Relaxed structures from a DFT study of CO2 adsorbed on Ir(111) precovered with 3.9 C per nm²

They can include metastable forms and reference structures, such as a clean host or a free molecule. Learned potentials proposed many of the starting structures, and made any amorphous part.

A slab (C5Ir96O2), relaxed in rev-vdW-DF2 with the first 64 atoms held:
103
Lattice="10.9144 0 0 -5.4572 9.4522 0 0 0 27.5" pbc="T T F"
Ir 1.364 0.788 6
Ir 4.093 0.788 6
Ir 6.822 0.788 6
Ir 9.55 0.788 6
Ir 0 3.151 6
Ir 2.729 3.151 6
Ir 5.457 3.151 6
Ir 8.186 3.151 6
Ir -1.364 5.514 6
Ir 1.364 5.514 6
Ir 4.093 5.514 6
Ir 6.822 5.514 6
Ir -2.729 7.877 6
Ir 0 7.877 6
Ir 2.729 7.877 6
Ir 5.457 7.877 6
Ir 0 0 8.228
Ir 2.729 0 8.228
Ir 5.457 0 8.228
Ir 8.186 0 8.228
Ir -1.364 2.363 8.228
Ir 1.364 2.363 8.228
Ir 4.093 2.363 8.228
Ir 6.822 2.363 8.228
Ir -2.729 4.726 8.228
Ir 0 4.726 8.228
Ir 2.729 4.726 8.228
Ir 5.457 4.726 8.228
Ir -4.093 7.089 8.228
Ir -1.364 7.089 8.228
Ir 1.364 7.089 8.228
Ir 4.093 7.089 8.228
Ir 0 1.575 10.456
Ir 2.729 1.575 10.456
Ir 5.457 1.575 10.456
Ir 8.186 1.575 10.456
Ir -1.364 3.938 10.456
Ir 1.364 3.938 10.456
Ir 4.093 3.938 10.456
Ir 6.822 3.938 10.456
Ir -2.729 6.301 10.456
Ir 0 6.301 10.456
Ir 2.729 6.301 10.456
Ir 5.457 6.301 10.456
Ir -4.093 8.665 10.456
Ir -1.364 8.665 10.456
Ir 1.364 8.665 10.456
Ir 4.093 8.665 10.456
Ir 1.364 0.788 12.684
Ir 4.093 0.788 12.684
Ir 6.822 0.788 12.684
Ir 9.55 0.788 12.684
Ir 0 3.151 12.684
Ir 2.729 3.151 12.684
Ir 5.457 3.151 12.684
Ir 8.186 3.151 12.684
Ir -1.364 5.514 12.684
Ir 1.364 5.514 12.684
Ir 4.093 5.514 12.684
Ir 6.822 5.514 12.684
Ir -2.729 7.877 12.684
Ir 0 7.877 12.684
Ir 2.729 7.877 12.684
Ir 5.457 7.877 12.684
Ir -1.361 2.363 14.905
Ir 1.375 2.357 14.914
Ir 4.097 2.362 14.908
Ir 6.833 2.357 14.911
Ir -2.727 4.725 14.874
Ir 0.002 4.723 14.905
Ir 2.73 4.725 14.874
Ir 5.46 4.723 14.904
Ir -4.089 7.088 14.905
Ir -1.354 7.082 14.912
Ir 1.369 7.089 14.906
Ir 4.103 7.083 14.913
Ir -2.726 9.449 14.907
Ir 2.731 9.448 14.906
Ir -5.455 9.451 14.875
Ir 0.002 9.451 14.874
Ir 2.739 1.568 17.065
Ir 8.197 1.569 17.06
Ir 0.012 6.295 17.06
Ir 5.468 6.294 17.06
Ir 0.009 1.623 17.163
Ir 5.47 1.621 17.162
Ir -1.304 3.903 17.164
Ir 1.328 3.908 17.163
Ir 4.154 3.905 17.16
Ir 6.787 3.906 17.165
Ir -2.718 6.348 17.165
Ir 2.739 6.348 17.166
Ir -4.033 8.627 17.161
Ir -1.398 8.63 17.163
Ir 1.425 8.629 17.165
Ir 4.058 8.632 17.166
C -2.712 4.716 18.226
C 2.745 4.714 18.227
C -5.438 9.444 18.224
C 0.014 9.443 18.227
O 2.802 1.606 20.072
C 3.751 2.145 20.504
O 4.693 2.679 20.938

A slab (C5Ir96O2), relaxed in rev-vdW-DF2 with the first 64 atoms held:
103
Lattice="10.9144 0 0 -5.4572 9.4522 0 0 0 27.5" pbc="T T F"
Ir 1.364 0.788 6
Ir 4.093 0.788 6
Ir 6.822 0.788 6
Ir 9.55 0.788 6
Ir 0 3.151 6
Ir 2.729 3.151 6
Ir 5.457 3.151 6
Ir 8.186 3.151 6
Ir -1.364 5.514 6
Ir 1.364 5.514 6
Ir 4.093 5.514 6
Ir 6.822 5.514 6
Ir -2.729 7.877 6
Ir 0 7.877 6
Ir 2.729 7.877 6
Ir 5.457 7.877 6
Ir 0 0 8.228
Ir 2.729 0 8.228
Ir 5.457 0 8.228
Ir 8.186 0 8.228
Ir -1.364 2.363 8.228
Ir 1.364 2.363 8.228
Ir 4.093 2.363 8.228
Ir 6.822 2.363 8.228
Ir -2.729 4.726 8.228
Ir 0 4.726 8.228
Ir 2.729 4.726 8.228
Ir 5.457 4.726 8.228
Ir -4.093 7.089 8.228
Ir -1.364 7.089 8.228
Ir 1.364 7.089 8.228
Ir 4.093 7.089 8.228
Ir 0 1.575 10.456
Ir 2.729 1.575 10.456
Ir 5.457 1.575 10.456
Ir 8.186 1.575 10.456
Ir -1.364 3.938 10.456
Ir 1.364 3.938 10.456
Ir 4.093 3.938 10.456
Ir 6.822 3.938 10.456
Ir -2.729 6.301 10.456
Ir 0 6.301 10.456
Ir 2.729 6.301 10.456
Ir 5.457 6.301 10.456
Ir -4.093 8.665 10.456
Ir -1.364 8.665 10.456
Ir 1.364 8.665 10.456
Ir 4.093 8.665 10.456
Ir 1.364 0.788 12.684
Ir 4.093 0.788 12.684
Ir 6.822 0.788 12.684
Ir 9.55 0.788 12.684
Ir 0 3.151 12.684
Ir 2.729 3.151 12.684
Ir 5.457 3.151 12.684
Ir 8.186 3.151 12.684
Ir -1.364 5.514 12.684
Ir 1.364 5.514 12.684
Ir 4.093 5.514 12.684
Ir 6.822 5.514 12.684
Ir -2.729 7.877 12.684
Ir 0 7.877 12.684
Ir 2.729 7.877 12.684
Ir 5.457 7.877 12.684
Ir 2.738 0.004 14.903
Ir -1.356 2.369 14.9
Ir 1.367 2.361 14.866
Ir 4.094 2.353 14.9
Ir 6.837 2.354 14.926
Ir -2.726 4.724 14.866
Ir 0.001 4.715 14.901
Ir 2.744 4.717 14.927
Ir 5.466 4.731 14.9
Ir -1.348 7.08 14.926
Ir 1.374 7.094 14.901
Ir 4.096 7.087 14.867
Ir 6.822 7.078 14.902
Ir -5.441 9.443 14.926
Ir 2.728 9.442 14.9
Ir 0.003 9.451 14.865
Ir 8.231 1.549 17.074
Ir 2.765 1.556 17.135
Ir -1.329 3.917 17.137
Ir 4.139 3.911 17.075
Ir 0.046 6.275 17.074
Ir 5.493 6.279 17.137
Ir -4.049 8.638 17.078
Ir 1.4 8.644 17.138
Ir -0.047 1.545 17.167
Ir 5.461 1.63 17.169
Ir 6.776 3.907 17.169
Ir 1.369 3.993 17.17
Ir 2.683 6.27 17.169
Ir -2.723 6.355 17.167
Ir -1.408 8.633 17.167
Ir 4.096 8.72 17.167
C 1.38 2.352 18.221
C -2.713 4.717 18.22
C 4.11 7.081 18.218
C 0.015 9.442 18.221
O -4.056 8.74 20.172
C -3.186 9.42 20.567
O 3.138 0.641 20.962

A slab (C5Ir96O2), relaxed in rev-vdW-DF2 with the first 64 atoms held:
103
Lattice="10.9144 0 0 -5.4572 9.4522 0 0 0 27.5" pbc="T T F"
Ir 1.364 0.788 6
Ir 4.093 0.788 6
Ir 6.822 0.788 6
Ir 9.55 0.788 6
Ir 0 3.151 6
Ir 2.729 3.151 6
Ir 5.457 3.151 6
Ir 8.186 3.151 6
Ir -1.364 5.514 6
Ir 1.364 5.514 6
Ir 4.093 5.514 6
Ir 6.822 5.514 6
Ir -2.729 7.877 6
Ir 0 7.877 6
Ir 2.729 7.877 6
Ir 5.457 7.877 6
Ir 0 0 8.228
Ir 2.729 0 8.228
Ir 5.457 0 8.228
Ir 8.186 0 8.228
Ir -1.364 2.363 8.228
Ir 1.364 2.363 8.228
Ir 4.093 2.363 8.228
Ir 6.822 2.363 8.228
Ir -2.729 4.726 8.228
Ir 0 4.726 8.228
Ir 2.729 4.726 8.228
Ir 5.457 4.726 8.228
Ir -4.093 7.089 8.228
Ir -1.364 7.089 8.228
Ir 1.364 7.089 8.228
Ir 4.093 7.089 8.228
Ir 0 1.575 10.456
Ir 2.729 1.575 10.456
Ir 5.457 1.575 10.456
Ir 8.186 1.575 10.456
Ir -1.364 3.938 10.456
Ir 1.364 3.938 10.456
Ir 4.093 3.938 10.456
Ir 6.822 3.938 10.456
Ir -2.729 6.301 10.456
Ir 0 6.301 10.456
Ir 2.729 6.301 10.456
Ir 5.457 6.301 10.456
Ir -4.093 8.665 10.456
Ir -1.364 8.665 10.456
Ir 1.364 8.665 10.456
Ir 4.093 8.665 10.456
Ir 1.364 0.788 12.684
Ir 4.093 0.788 12.684
Ir 6.822 0.788 12.684
Ir 9.55 0.788 12.684
Ir 0 3.151 12.684
Ir 2.729 3.151 12.684
Ir 5.457 3.151 12.684
Ir 8.186 3.151 12.684
Ir -1.364 5.514 12.684
Ir 1.364 5.514 12.684
Ir 4.093 5.514 12.684
Ir 6.822 5.514 12.684
Ir -2.729 7.877 12.684
Ir 0 7.877 12.684
Ir 2.729 7.877 12.684
Ir 5.457 7.877 12.684
Ir 2.738 0.005 14.9
Ir -1.355 2.368 14.901
Ir 1.367 2.362 14.867
Ir 4.093 2.353 14.902
Ir 6.838 2.354 14.926
Ir -2.725 4.725 14.865
Ir -0.001 4.716 14.9
Ir 2.744 4.717 14.926
Ir 5.466 4.731 14.902
Ir -1.349 7.08 14.926
Ir 1.373 7.095 14.9
Ir 4.096 7.088 14.867
Ir 6.822 7.079 14.9
Ir -5.442 9.443 14.927
Ir 2.729 9.442 14.901
Ir 0.003 9.45 14.865
Ir 8.231 1.549 17.075
Ir 2.763 1.554 17.137
Ir -1.33 3.918 17.138
Ir 4.136 3.913 17.077
Ir 0.045 6.276 17.074
Ir 5.494 6.282 17.137
Ir -4.048 8.638 17.074
Ir 1.399 8.645 17.138
Ir -0.046 1.544 17.17
Ir 5.462 1.629 17.166
Ir 6.778 3.907 17.166
Ir 1.367 3.994 17.168
Ir 2.682 6.271 17.168
Ir -2.724 6.357 17.17
Ir -1.41 8.633 17.17
Ir 4.097 8.72 17.17
C 1.381 2.355 18.219
C -2.714 4.717 18.221
C 4.108 7.078 18.219
C 0.015 9.444 18.222
O 4.174 3.888 20.206
C 5.149 3.334 20.549
O 6.119 2.782 20.892

A slab (C5Ir96O2), relaxed in rev-vdW-DF2 with the first 64 atoms held:
103
Lattice="10.9144 0 0 -5.4572 9.4522 0 0 0 27.5" pbc="T T F"
Ir 1.364 0.788 6
Ir 4.093 0.788 6
Ir 6.822 0.788 6
Ir 9.55 0.788 6
Ir 0 3.151 6
Ir 2.729 3.151 6
Ir 5.457 3.151 6
Ir 8.186 3.151 6
Ir -1.364 5.514 6
Ir 1.364 5.514 6
Ir 4.093 5.514 6
Ir 6.822 5.514 6
Ir -2.729 7.877 6
Ir 0 7.877 6
Ir 2.729 7.877 6
Ir 5.457 7.877 6
Ir 0 0 8.228
Ir 2.729 0 8.228
Ir 5.457 0 8.228
Ir 8.186 0 8.228
Ir -1.364 2.363 8.228
Ir 1.364 2.363 8.228
Ir 4.093 2.363 8.228
Ir 6.822 2.363 8.228
Ir -2.729 4.726 8.228
Ir 0 4.726 8.228
Ir 2.729 4.726 8.228
Ir 5.457 4.726 8.228
Ir -4.093 7.089 8.228
Ir -1.364 7.089 8.228
Ir 1.364 7.089 8.228
Ir 4.093 7.089 8.228
Ir 0 1.575 10.456
Ir 2.729 1.575 10.456
Ir 5.457 1.575 10.456
Ir 8.186 1.575 10.456
Ir -1.364 3.938 10.456
Ir 1.364 3.938 10.456
Ir 4.093 3.938 10.456
Ir 6.822 3.938 10.456
Ir -2.729 6.301 10.456
Ir 0 6.301 10.456
Ir 2.729 6.301 10.456
Ir 5.457 6.301 10.456
Ir -4.093 8.665 10.456
Ir -1.364 8.665 10.456
Ir 1.364 8.665 10.456
Ir 4.093 8.665 10.456
Ir 1.364 0.788 12.684
Ir 4.093 0.788 12.684
Ir 6.822 0.788 12.684
Ir 9.55 0.788 12.684
Ir 0 3.151 12.684
Ir 2.729 3.151 12.684
Ir 5.457 3.151 12.684
Ir 8.186 3.151 12.684
Ir -1.364 5.514 12.684
Ir 1.364 5.514 12.684
Ir 4.093 5.514 12.684
Ir 6.822 5.514 12.684
Ir -2.729 7.877 12.684
Ir 0 7.877 12.684
Ir 2.729 7.877 12.684
Ir 5.457 7.877 12.684
Ir 2.738 0.004 14.9
Ir -1.355 2.368 14.901
Ir 1.367 2.362 14.866
Ir 4.094 2.353 14.903
Ir 6.838 2.354 14.926
Ir -2.726 4.725 14.866
Ir -0.001 4.716 14.9
Ir 2.744 4.717 14.926
Ir 5.467 4.731 14.902
Ir -1.349 7.08 14.926
Ir 1.373 7.095 14.9
Ir 4.096 7.088 14.867
Ir 6.822 7.079 14.9
Ir -5.442 9.443 14.927
Ir 2.729 9.442 14.901
Ir 0.003 9.45 14.865
Ir 8.232 1.549 17.074
Ir 2.763 1.554 17.135
Ir -1.329 3.918 17.137
Ir 4.138 3.914 17.078
Ir 0.045 6.276 17.074
Ir 5.494 6.282 17.137
Ir -4.047 8.639 17.075
Ir 1.399 8.644 17.138
Ir -0.045 1.544 17.17
Ir 5.463 1.629 17.167
Ir 6.778 3.907 17.167
Ir 1.367 3.994 17.167
Ir 2.682 6.271 17.167
Ir -2.724 6.357 17.169
Ir -1.41 8.634 17.169
Ir 4.097 8.72 17.169
C 1.381 2.355 18.222
C -2.713 4.717 18.22
C 4.109 7.078 18.218
C 0.016 9.444 18.221
O 4.046 3.86 20.185
C 3.891 2.766 20.579
O 3.74 1.678 20.974

A slab (C4Ir96), relaxed in rev-vdW-DF2 with the first 64 atoms held:
100
Lattice="10.9144 0 0 -5.4572 9.4522 0 0 0 27.5" pbc="T T F"
Ir 1.364 0.788 6
Ir 4.093 0.788 6
Ir 6.822 0.788 6
Ir 9.55 0.788 6
Ir 0 3.151 6
Ir 2.729 3.151 6
Ir 5.457 3.151 6
Ir 8.186 3.151 6
Ir -1.364 5.514 6
Ir 1.364 5.514 6
Ir 4.093 5.514 6
Ir 6.822 5.514 6
Ir -2.729 7.877 6
Ir 0 7.877 6
Ir 2.729 7.877 6
Ir 5.457 7.877 6
Ir 0 0 8.228
Ir 2.729 0 8.228
Ir 5.457 0 8.228
Ir 8.186 0 8.228
Ir -1.364 2.363 8.228
Ir 1.364 2.363 8.228
Ir 4.093 2.363 8.228
Ir 6.822 2.363 8.228
Ir -2.729 4.726 8.228
Ir 0 4.726 8.228
Ir 2.729 4.726 8.228
Ir 5.457 4.726 8.228
Ir -4.093 7.089 8.228
Ir -1.364 7.089 8.228
Ir 1.364 7.089 8.228
Ir 4.093 7.089 8.228
Ir 0 1.575 10.456
Ir 2.729 1.575 10.456
Ir 5.457 1.575 10.456
Ir 8.186 1.575 10.456
Ir -1.364 3.938 10.456
Ir 1.364 3.938 10.456
Ir 4.093 3.938 10.456
Ir 6.822 3.938 10.456
Ir -2.729 6.301 10.456
Ir 0 6.301 10.456
Ir 2.729 6.301 10.456
Ir 5.457 6.301 10.456
Ir -4.093 8.665 10.456
Ir -1.364 8.665 10.456
Ir 1.364 8.665 10.456
Ir 4.093 8.665 10.456
Ir 1.364 0.788 12.684
Ir 4.093 0.788 12.684
Ir 6.822 0.788 12.684
Ir 9.55 0.788 12.684
Ir 0 3.151 12.684
Ir 2.729 3.151 12.684
Ir 5.457 3.151 12.684
Ir 8.186 3.151 12.684
Ir -1.364 5.514 12.684
Ir 1.364 5.514 12.684
Ir 4.093 5.514 12.684
Ir 6.822 5.514 12.684
Ir -2.729 7.877 12.684
Ir 0 7.877 12.684
Ir 2.729 7.877 12.684
Ir 5.457 7.877 12.684
Ir 2.738 0.005 14.901
Ir -1.355 2.368 14.901
Ir 1.367 2.361 14.867
Ir 4.093 2.353 14.901
Ir 6.837 2.354 14.926
Ir -2.726 4.724 14.867
Ir 0 4.716 14.901
Ir 2.744 4.717 14.926
Ir 5.466 4.731 14.901
Ir -1.349 7.08 14.926
Ir 1.373 7.094 14.901
Ir 4.096 7.088 14.867
Ir 6.822 7.079 14.901
Ir -5.442 9.443 14.926
Ir 2.729 9.442 14.901
Ir 0.003 9.451 14.867
Ir 8.231 1.549 17.074
Ir 2.764 1.555 17.137
Ir -1.329 3.918 17.137
Ir 4.138 3.912 17.074
Ir 0.045 6.275 17.074
Ir 5.493 6.281 17.137
Ir -4.048 8.638 17.075
Ir 1.4 8.644 17.137
Ir -0.046 1.544 17.169
Ir 5.461 1.631 17.169
Ir 6.776 3.907 17.169
Ir 1.369 3.994 17.169
Ir 2.683 6.27 17.169
Ir -2.724 6.357 17.169
Ir -1.41 8.633 17.169
Ir 4.097 8.72 17.169
C 1.38 2.354 18.219
C -2.713 4.717 18.219
C 4.109 7.08 18.219
C 0.016 9.443 18.219
